Relaxed structures: R-3m MoB2(10-14) on R-3m Bi2Te3(0001)

3 cells of MoB2(10-14) on 4 of Bi2Te3(0001), with [20-2-1] along [10-10]; the film is strained by −2.3% and −2.7% in the plane and +1.1% along its normal. The learned potential PET-MAD placed the film on the substrate, for up to three pairs of terminations. DFT then relaxed up to 6 Å on each side of the interface, with the rest of the substrate held and the rest of the film rigid, and the same atoms of each slab alone.

The interface (60 B, 24 Bi, 30 Mo and 36 Te atoms), relaxed in r2SCAN+rVV10:
150
Lattice="0 7.6092 0 -8.7864 0 0 0 0 56" pbc="T T F"
Te -8.779 0.005 7.357
Te -4.386 0.005 7.357
Te -6.583 3.81 7.357
Te -2.189 3.81 7.357
Bi -6.583 1.273 9.065
Bi -2.19 1.273 9.065
Bi -8.78 5.078 9.065
Bi -4.386 5.078 9.065
Te -8.783 2.54 11.129
Te -4.39 2.54 11.129
Te -6.586 6.345 11.129
Te -2.193 6.345 11.129
Bi -4.393 0 13.165
Bi 0 0 13.165
Bi -6.59 3.805 13.165
Bi -2.197 3.805 13.165
Te -6.59 1.268 14.884
Te -2.197 1.268 14.884
Te -4.393 5.073 14.884
Te 0 5.073 14.884
Te -4.393 2.536 17.897
Te 0 2.536 17.897
Te -6.59 6.341 17.897
Te -2.197 6.341 17.897
Bi -4.393 0 19.616
Bi 0 0 19.616
Bi -6.59 3.805 19.616
Bi -2.197 3.805 19.616
Te -6.59 1.268 21.654
Te -2.197 1.268 21.654
Te -4.393 5.073 21.654
Te 0 5.073 21.654
Bi -4.393 2.536 23.692
Bi 0 2.536 23.692
Bi -6.59 6.341 23.692
Bi -2.197 6.341 23.692
Te -4.393 0 25.411
Te 0 0 25.411
Te -6.59 3.805 25.411
Te -2.197 3.805 25.411
Te -6.59 1.268 28.424
Te -2.197 1.268 28.424
Te -4.393 5.073 28.424
Te 0 5.073 28.424
Bi -4.393 2.536 30.143
Bi 0 2.536 30.143
Bi -6.59 6.341 30.143
Bi -2.197 6.341 30.143
Te -0.001 7.559 32.114
Te -4.393 0.002 32.195
Te -6.6 3.812 32.265
Te -2.183 3.814 32.269
Bi -6.632 1.145 34.104
Bi -2.159 1.138 34.105
Bi -0.004 5.147 34.328
Bi -4.393 5.249 34.487
Te -4.396 2.459 35.663
Te -0.003 2.534 35.905
Te -6.538 6.429 36.317
Te -2.252 6.43 36.323
Mo -7.362 2.284 38.442
Mo -4.407 2.284 38.408
Mo -1.452 2.284 38.442
B -5.878 3.972 38.386
B -2.936 3.973 38.386
B -0.014 4.025 38.42
B -0.014 0.538 38.508
B -5.884 0.59 38.453
B -2.929 0.588 38.453
B -7.336 4.437 39.034
B -4.407 4.442 39.001
B -1.478 4.437 39.034
B -7.331 0.275 39.341
B -4.407 0.265 39.278
B -1.483 0.275 39.343
Mo -5.881 6.115 39.313
Mo -2.933 6.116 39.315
Mo -0.014 6.123 39.373
B -7.333 1.606 40.639
B -4.407 1.593 40.627
B -1.481 1.607 40.639
Mo -5.858 3.361 40.685
Mo -2.956 3.361 40.685
Mo -0.014 3.357 40.69
B -7.33 5.12 40.739
B -4.407 5.133 40.713
B -1.484 5.12 40.739
B -5.869 5.478 41.549
B -2.945 5.478 41.549
B -0.014 5.484 41.551
Mo -4.407 7.257 41.644
B -5.868 1.419 41.708
B -2.946 1.419 41.708
B -0.014 1.42 41.713
Mo -7.33 7.265 41.655
Mo -1.484 7.265 41.655
B -5.87 2.72 42.976
B -2.944 2.72 42.976
B -0.014 2.723 42.978
Mo -7.334 4.496 43.038
Mo -4.407 4.495 43.031
Mo -1.48 4.496 43.038
B -5.87 6.272 43.115
B -2.944 6.272 43.115
B -0.014 6.27 43.119
B -7.336 6.61 43.932
B -4.407 6.61 43.932
B -1.478 6.61 43.932
Mo -5.871 0.786 43.993
Mo -2.943 0.786 43.993
Mo -0.014 0.786 43.993
B -7.336 2.556 44.066
B -4.407 2.556 44.066
B -1.478 2.556 44.066
B -7.337 3.886 45.328
B -4.408 3.886 45.328
B -1.479 3.886 45.328
Mo -5.872 5.646 45.392
Mo -2.943 5.646 45.392
Mo -0.014 5.646 45.392
B -7.337 7.439 45.481
B -4.408 7.439 45.481
B -1.479 7.439 45.481
B -5.872 0.181 46.297
B -2.943 0.181 46.297
B -0.014 0.181 46.297
Mo -7.335 1.937 46.352
Mo -4.407 1.937 46.352
Mo -1.478 1.937 46.352
B -5.872 3.683 46.411
B -2.944 3.683 46.411
B -0.015 3.683 46.411
Mo -7.335 6.761 47.662
Mo -4.406 6.761 47.662
Mo -1.478 6.761 47.662
B -5.873 5.05 47.781
B -2.944 5.05 47.781
B -0.015 5.05 47.781
B -5.872 0.808 48.054
B -2.943 0.808 48.054
B -0.014 0.808 48.054
B -7.337 4.669 48.503
B -4.408 4.669 48.503
B -1.48 4.669 48.503
Mo -5.872 2.979 48.562
Mo -2.943 2.979 48.562
Mo -0.015 2.979 48.562
B -7.336 1.272 48.688
B -4.407 1.272 48.688
B -1.479 1.272 48.688

The strained slab of R-3m MoB2(10-14) alone (60 B and 30 Mo atoms), relaxed in r2SCAN+rVV10:
90
Lattice="0 7.6092 0 -8.7864 0 0 0 0 24" pbc="T T F"
B -5.875 3.872 6.815
B -2.946 3.872 6.815
B -0.017 3.872 6.815
B -5.875 0.458 6.941
B -2.946 0.458 6.942
B -0.017 0.458 6.941
Mo -7.339 2.158 6.94
Mo -4.41 2.158 6.94
Mo -1.482 2.158 6.94
B -7.339 4.373 7.383
B -4.41 4.373 7.383
B -1.482 4.373 7.384
B -7.339 0.135 7.767
B -4.41 0.135 7.767
B -1.481 0.135 7.767
Mo -5.875 6.004 7.845
Mo -2.946 6.004 7.845
Mo -0.017 6.004 7.845
B -7.339 1.491 9.099
B -4.41 1.491 9.099
B -1.481 1.491 9.099
Mo -5.875 3.249 9.172
Mo -2.946 3.249 9.172
Mo -0.017 3.249 9.172
B -7.339 4.997 9.207
B -4.41 4.997 9.207
B -1.482 4.997 9.207
B -5.875 5.384 10.015
B -2.946 5.384 10.015
B -0.017 5.384 10.015
Mo -7.339 7.155 10.15
Mo -4.41 7.155 10.15
Mo -1.481 7.155 10.15
B -5.875 1.316 10.182
B -2.946 1.316 10.182
B -0.017 1.316 10.182
B -5.875 2.618 11.446
B -2.946 2.618 11.446
B -0.017 2.618 11.446
Mo -7.339 4.39 11.516
Mo -4.41 4.39 11.516
Mo -1.482 4.39 11.516
B -5.875 6.151 11.599
B -2.946 6.151 11.599
B -0.017 6.151 11.599
B -7.339 6.506 12.407
B -4.41 6.506 12.407
B -1.482 6.506 12.407
Mo -5.875 0.682 12.468
Mo -2.946 0.682 12.468
Mo -0.017 0.682 12.468
B -7.339 2.452 12.541
B -4.41 2.452 12.541
B -1.481 2.452 12.541
B -7.34 3.782 13.803
B -4.411 3.782 13.803
B -1.482 3.782 13.803
Mo -5.875 5.543 13.867
Mo -2.946 5.543 13.867
Mo -0.017 5.543 13.867
B -7.34 7.335 13.956
B -4.411 7.335 13.956
B -1.482 7.335 13.956
B -5.875 0.077 14.772
B -2.947 0.077 14.772
B -0.018 0.077 14.772
Mo -7.339 1.833 14.827
Mo -4.41 1.833 14.827
Mo -1.481 1.833 14.827
B -5.876 3.579 14.886
B -2.947 3.579 14.886
B -0.018 3.579 14.886
Mo -7.338 6.657 16.137
Mo -4.41 6.657 16.137
Mo -1.481 6.657 16.137
B -5.876 4.946 16.256
B -2.947 4.946 16.256
B -0.018 4.946 16.256
B -5.875 0.704 16.529
B -2.946 0.704 16.529
B -0.018 0.704 16.529
Mo -5.875 2.875 17.037
Mo -2.947 2.875 17.037
Mo -0.018 2.875 17.037
B -7.34 4.565 16.978
B -4.412 4.565 16.978
B -1.483 4.565 16.978
B -7.339 1.168 17.163
B -4.411 1.168 17.163
B -1.482 1.168 17.163
